Relaxed crystal structures

Y2Fe3Ir (R-3m), relaxed in PBE:
{"group": "R-3m", "cell": {"a": 5.167, "c": 13.084}, "sites": [["Y", "6c", 0, 0, 0.3755], ["Ir", "3a", 0, 0, 0], ["Fe", "9d", 0.5, 0, 0.5]]}

YFe3Ir2 (P6/mmm), relaxed in PBE:
{"group": "P6/mmm", "cell": {"a": 5.107, "c": 4.215}, "sites": [["Y", "1a", 0, 0, 0], ["Ir", "2c", "1/3", "2/3", 0], ["Fe", "3g", 0.5, 0, 0.5]]}

YFe3Pt2 (P6/mmm), relaxed in PBE:
{"group": "P6/mmm", "cell": {"a": 5.119, "c": 4.322}, "sites": [["Y", "1a", 0, 0, 0], ["Pt", "2c", "1/3", "2/3", 0], ["Fe", "3g", 0.5, 0, 0.5]]}

Fe4Rh5Sb (C2/m), relaxed in PBE:
{"group": "C2/m", "cell": {"a": 12.575, "b": 4.382, "c": 5.299, "beta": 103.33}, "sites": [["Sb", "2a", 0, 0, 0], ["Fe", "4i", 0.2053, 0, 0.7861], ["Fe", "4i", 0.3959, 0, 0.5862], ["Rh", "2c", 0, 0, 0.5], ["Rh", "4i", 0.2005, 0, 0.295], ["Rh", "4i", 0.3972, 0, 0.1008]]}

Mn4FeSb5 (Cmcm), relaxed in PBE:
{"group": "Cmcm", "cell": {"a": 20.299, "b": 7.022, "c": 5.443}, "sites": [["Fe", "4a", 0, 0, 0], ["Mn", "8e", 0.1995, 0, 0], ["Mn", "8e", 0.4005, 0, 0], ["Sb", "4c", 0, 0.3275, 0.25], ["Sb", "8g", 0.1998, 0.3338, 0.25], ["Sb", "8g", 0.4023, 0.3365, 0.25]]}

Y2Fe3Pt (R-3m), relaxed in PBE:
{"group": "R-3m", "cell": {"a": 5.156, "c": 13.316}, "sites": [["Y", "6c", 0, 0, 0.377], ["Pt", "3a", 0, 0, 0], ["Fe", "9d", 0.5, 0, 0.5]]}

Y5Fe10Ir3 (C2/m), relaxed in PBE:
{"group": "C2/m", "cell": {"a": 8.984, "b": 5.108, "c": 13.005, "beta": 102.35}, "sites": [["Y", "2a", 0, 0, 0], ["Y", "4i", 0.09, 0, 0.2787], ["Y", "4i", 0.4543, 0, 0.3719], ["Fe", "4i", 0.3328, 0, 0.0004], ["Fe", "4i", 0.5461, 0, 0.1541], ["Fe", "8j", 0.3006, 0.2478, 0.1557], ["Fe", "4f", 0.25, 0.25, 0.5], ["Ir", "4i", 0.7676, 0, 0.3228], ["Ir", "2c", 0, 0, 0.5]]}

FePtSb (F-43m), relaxed in PBE:
{"group": "F-43m", "cell": {"a": 6.185}, "sites": [["Fe", "4a", 0, 0, 0], ["Sb", "4b", 0.5, 0.5, 0.5], ["Pt", "4c", 0.25, 0.25, 0.25]]}

Y2Fe3Ir (P63/mmc), relaxed in PBE:
{"group": "P6_3/mmc", "cell": {"a": 5.098, "c": 8.775}, "sites": [["Y", "4f", "1/3", "2/3", 0.0663], ["Ir", "2a", 0, 0, 0], ["Fe", "6h", 0.8283, 0.6566, 0.25]]}

Y2Fe3Os (R-3m), relaxed in PBE:
{"group": "R-3m", "cell": {"a": 5.182, "c": 12.847}, "sites": [["Y", "6c", 0, 0, 0.3748], ["Os", "3a", 0, 0, 0], ["Fe", "9d", 0.5, 0, 0.5]]}
